Relaxed structures from a DFT study of a free-standing (001) film of 8 cation layers cut from tetragonal (P42/nmc) Hf0.5Zr0.5O2; indexed on a 3.6 × 3.6 × 5.2 Å cell, Hf and Zr in alternate planes, with 2 × (O replaced by 2 F) on each face per 26 Å² cell

They can include metastable forms, forms that only their symmetry keeps from distorting, and reference structures, such as a clean host or a free molecule. Many lattices were held, and may come from another functional. Learned potentials proposed many of the starting structures, and made any amorphous part.

A film (8 F, 8 Hf, 28 O and 8 Zr atoms), relaxed in r2SCAN+rVV10:
52
Lattice="5.0628 0 0 0 5.0632 0 0 0 33.9" pbc="T T F"
F 4.1 0.92 6.982
F 1.546 1.637 6.985
F 3.504 3.428 6.985
F 0.95 4.146 6.983
Zr 2.525 0.001 8.04
Hf 5.057 2.533 8.046
O 1.191 1.047 9.311
O 3.736 1.485 9.311
O 1.314 3.58 9.312
O 3.86 4.019 9.312
Hf 5.058 0.001 10.603
Zr 2.526 2.533 10.601
O 3.824 1.053 11.872
O 1.276 1.481 11.878
O 3.776 3.584 11.878
O 1.228 4.013 11.873
Zr 2.527 0.001 13.14
Hf 5.059 2.533 13.138
O 1.242 1.053 14.411
O 3.789 1.482 14.402
O 1.267 3.583 14.401
O 3.814 4.013 14.411
Hf 5.059 0.001 15.68
Zr 2.528 2.532 15.68
O 3.805 1.051 16.945
O 1.251 4.014 16.945
O 1.259 1.483 16.956
O 3.798 3.582 16.956
Zr 2.529 0.001 18.219
Hf 5.06 2.532 18.219
O 1.26 1.05 19.495
O 3.807 1.481 19.486
O 1.251 3.583 19.486
O 3.798 4.014 19.495
Hf 5.061 0 20.762
Zr 2.53 2.532 20.759
O 3.788 1.05 22.023
O 1.24 1.482 22.028
O 3.82 3.581 22.028
O 1.272 4.014 22.024
Zr 2.531 0 23.298
Hf 5.062 2.532 23.296
O 1.309 1.042 24.585
O 3.855 1.492 24.586
O 1.207 3.571 24.586
O 3.754 4.021 24.585
Hf 0 0 25.854
Zr 2.531 2.531 25.86
F 3.516 0.893 26.916
F 0.962 1.616 26.918
F 4.102 3.447 26.917
F 1.548 4.17 26.916

A film (8 F, 8 Hf, 28 O and 8 Zr atoms), relaxed in r2SCAN+rVV10:
52
Lattice="5.0628 0 0 0 5.0632 0 0 0 36.3" pbc="T T F"
F 2.937 0.955 7.01
F 4.029 3.82 7.846
F 1.486 3.496 7.86
F 0.7 1.007 8.386
Zr 2.653 0.083 8.665
Hf 0.117 2.81 9.22
O 3.358 1.747 9.622
O 1.38 4.21 10.235
O 3.936 4.11 10.381
O 0.817 1.796 10.886
Zr 2.658 2.771 11.425
Hf 0.145 0.058 11.763
O 3.394 1.072 12.279
O 1.402 3.759 12.826
O 3.949 3.776 13.022
O 0.875 1.094 13.465
Zr 2.679 0.099 14.059
Hf 0.169 2.773 14.381
O 3.474 1.76 14.942
O 1.412 4.128 15.426
O 3.955 4.156 15.663
O 1.005 1.676 16.029
Zr 2.67 2.776 16.684
Hf 0.181 0.069 17.004
O 3.847 1.437 17.672
O 1.263 3.673 18.029
O 3.8 3.916 18.269
O 1.216 1.09 18.627
Hf 4.881 2.458 19.295
Zr 2.393 4.814 19.615
O 4.058 0.85 20.269
O 1.108 3.434 20.635
O 3.65 3.461 20.873
O 1.589 0.766 21.357
Hf 4.894 4.817 21.918
Zr 2.383 2.428 22.24
O 4.187 1.432 22.834
O 1.113 3.813 23.277
O 3.661 3.831 23.473
O 1.668 1.455 24.019
Hf 4.918 2.468 24.536
Zr 2.404 4.819 24.874
O 4.246 0.731 25.413
O 1.127 3.48 25.917
O 3.682 3.38 26.064
O 1.705 0.78 26.677
Hf 4.945 4.779 27.079
Zr 2.41 2.444 27.634
F 4.363 1.519 27.913
F 3.577 4.094 28.439
F 1.034 3.77 28.452
F 2.128 1.574 29.29

A film (8 F, 8 Hf, 28 O and 8 Zr atoms), relaxed in r2SCAN+rVV10:
52
Lattice="5.0628 0 0 0 5.0632 0 0 0 34.3" pbc="T T F"
F 0.962 0.907 7.013
F 3.517 1.637 7.006
F 1.54 3.41 7.006
F 4.095 4.14 7.015
Hf 5.06 2.523 8.075
Zr 2.528 5.056 8.063
O 3.841 1.022 9.332
O 1.218 4.024 9.333
O 1.288 1.485 9.357
O 3.77 3.562 9.359
Zr 2.529 2.523 10.626
Hf 5.059 5.054 10.634
O 1.255 1.042 11.914
O 3.816 1.475 11.873
O 1.244 3.569 11.876
O 3.806 4.001 11.917
Hf 5.061 2.52 13.17
Zr 2.529 5.052 13.16
O 3.768 1.052 14.413
O 1.302 3.983 14.418
O 1.205 1.45 14.476
O 3.862 3.586 14.482
Zr 2.532 2.516 15.709
Hf 0.004 5.051 15.706
O 3.908 1.436 16.906
O 1.169 3.6 16.92
O 1.334 1.076 16.998
O 3.744 3.955 17.009
Zr 2.534 5.046 18.24
Hf 5.054 2.525 18.254
O 3.632 1.205 19.451
O 1.444 3.839 19.484
O 1.087 1.332 19.581
O 3.992 3.706 19.607
Zr 2.52 2.49 20.807
Hf 0.025 5.058 20.762
O 4 1.278 21.928
O 1.055 3.77 22.012
O 1.433 1.255 22.132
O 3.617 3.769 22.164
Hf 4.961 2.553 23.3
Zr 2.521 5.019 23.355
O 3.324 1.519 24.309
F 0.739 0.989 24.496
O 1.514 3.63 24.585
O 4.082 3.88 24.758
Zr 2.808 2.592 26.049
Hf 0.337 4.651 26.152
F 2.006 0.725 26.597
F 4.445 1.336 26.756
O 1.317 3.276 27.09
F 3.874 3.887 27.294

A film (8 F, 8 Hf, 28 O and 8 Zr atoms), relaxed in r2SCAN+rVV10:
52
Lattice="5.0628 0 0 0 5.0632 0 0 0 35.3" pbc="T T F"
F 2.159 4.231 6.983
F 1.081 1.374 7.805
F 3.623 1.692 7.826
F 4.408 4.183 8.355
Zr 2.455 0.048 8.633
Hf 4.996 2.379 9.182
O 1.76 3.438 9.584
O 3.734 0.981 10.203
O 1.179 1.073 10.329
O 4.311 3.39 10.859
Zr 2.456 2.418 11.381
Hf 4.977 0.069 11.724
O 1.749 4.138 12.221
O 3.72 1.44 12.795
O 1.172 1.429 12.949
O 4.285 4.119 13.459
Zr 2.441 0.048 14.003
Hf 4.968 2.408 14.336
O 1.732 3.394 14.845
O 3.715 1.039 15.402
O 1.166 1.038 15.571
O 4.269 3.423 16.07
Zr 2.433 2.42 16.622
Hf 4.959 0.061 16.952
O 1.712 4.13 17.473
O 3.708 1.427 18.014
O 1.162 1.433 18.192
O 4.246 4.102 18.677
Zr 2.423 0.049 19.241
Hf 4.944 2.41 19.57
O 1.671 3.429 20.132
O 3.701 1.041 20.625
O 1.167 1.029 20.807
O 4.208 3.424 21.268
Zr 2.395 2.423 21.873
Hf 4.919 0.066 22.177
O 1.591 4.03 22.91
O 3.604 1.367 23.243
O 1.081 1.418 23.389
O 4.129 4.056 23.748
Zr 2.455 5.042 24.591
Hf 4.945 2.451 24.676
O 0.973 3.768 25.767
O 1.326 1.195 25.942
O 3.851 1.251 25.864
O 3.435 3.82 26.059
Zr 2.407 2.46 27.219
Hf 4.926 4.977 27.156
F 3.329 0.891 28.222
F 1.457 4.032 28.197
F 0.747 1.468 28.264
F 4.062 3.455 28.317

A film (8 F, 8 Hf, 28 O and 8 Zr atoms), relaxed in r2SCAN+rVV10:
52
Lattice="5.0628 0 0 0 5.0632 0 0 0 35.5" pbc="T T F"
F 2.126 4.26 7.017
F 1.06 1.41 7.835
F 3.602 1.723 7.857
F 4.383 4.216 8.385
Zr 2.431 0.081 8.663
Hf 4.974 2.413 9.213
O 1.738 3.471 9.615
O 3.712 1.015 10.234
O 1.157 1.105 10.358
O 4.288 3.423 10.89
Zr 2.433 2.452 11.411
Hf 4.954 0.102 11.755
O 1.727 4.172 12.252
O 3.698 1.473 12.826
O 1.149 1.462 12.98
O 4.261 4.152 13.489
Zr 2.417 0.081 14.034
Hf 4.943 2.441 14.366
O 1.707 3.427 14.874
O 3.69 1.072 15.432
O 1.141 1.073 15.602
O 4.242 3.455 16.1
Zr 2.407 2.455 16.653
Hf 4.931 0.094 16.982
O 1.684 4.164 17.5
O 3.679 1.461 18.045
O 1.133 1.462 18.226
O 4.216 4.137 18.706
Zr 2.394 0.081 19.274
Hf 4.914 2.441 19.598
O 1.644 3.455 20.143
O 3.664 1.077 20.662
O 1.124 1.077 20.855
O 4.168 3.473 21.287
Zr 2.375 2.47 21.897
Hf 4.88 0.091 22.217
O 1.532 4.076 22.847
O 3.632 1.459 23.288
O 1.099 1.431 23.47
O 4.027 4.088 23.798
Zr 2.364 0.066 24.544
Hf 4.864 2.454 24.796
O 1.043 3.974 25.613
O 3.739 0.979 25.912
O 1.184 1.415 26.063
O 3.673 3.472 26.182
Hf 5.017 4.88 27.161
Zr 2.593 2.281 27.393
F 0.952 3.262 28.124
F 1.548 0.604 28.319
F 4.123 1.329 28.365
F 3.59 3.914 28.483

A film (8 F, 8 Hf, 28 O and 8 Zr atoms), relaxed in r2SCAN+rVV10:
52
Lattice="5.0628 0 0 0 5.0632 0 0 0 33.9" pbc="T T F"
F 4.172 0.996 6.976
F 1.619 1.586 6.986
F 3.452 3.499 6.986
F 0.899 4.089 6.975
Zr 2.535 0.01 8.037
Hf 0.004 2.543 8.046
O 1.042 1.217 9.317
O 3.585 1.335 9.304
O 1.484 3.751 9.305
O 4.028 3.868 9.316
Hf 0.004 0.011 10.603
Zr 2.535 2.542 10.598
O 1.476 1.301 11.879
O 4.023 1.257 11.869
O 1.047 3.829 11.869
O 3.594 3.785 11.878
Zr 2.535 0.011 13.139
Hf 0.004 2.543 13.137
O 1.046 1.268 14.409
O 3.595 1.288 14.404
O 1.475 3.799 14.404
O 4.024 3.818 14.409
Hf 0.004 0.012 15.681
Zr 2.535 2.543 15.679
O 4.025 1.278 16.949
O 1.046 3.81 16.95
O 3.592 3.809 16.95
O 1.478 1.278 16.951
Zr 2.536 0.011 18.221
Hf 0.004 2.544 18.218
O 1.046 1.287 19.491
O 3.595 1.267 19.496
O 1.476 3.82 19.496
O 4.025 3.801 19.49
Hf 0.005 0.012 20.763
Zr 2.536 2.543 20.761
O 1.477 1.254 22.022
O 4.025 1.299 22.03
O 1.048 3.789 22.03
O 3.594 3.834 22.021
Zr 2.537 0.012 23.302
Hf 0.004 2.544 23.297
O 3.587 1.22 24.595
O 1.044 1.341 24.585
O 4.029 3.75 24.584
O 1.485 3.871 24.597
Hf 0.005 0.013 25.854
Zr 2.536 2.545 25.864
F 1.62 0.97 26.914
F 4.173 1.561 26.924
F 0.9 3.53 26.925
F 3.453 4.121 26.913
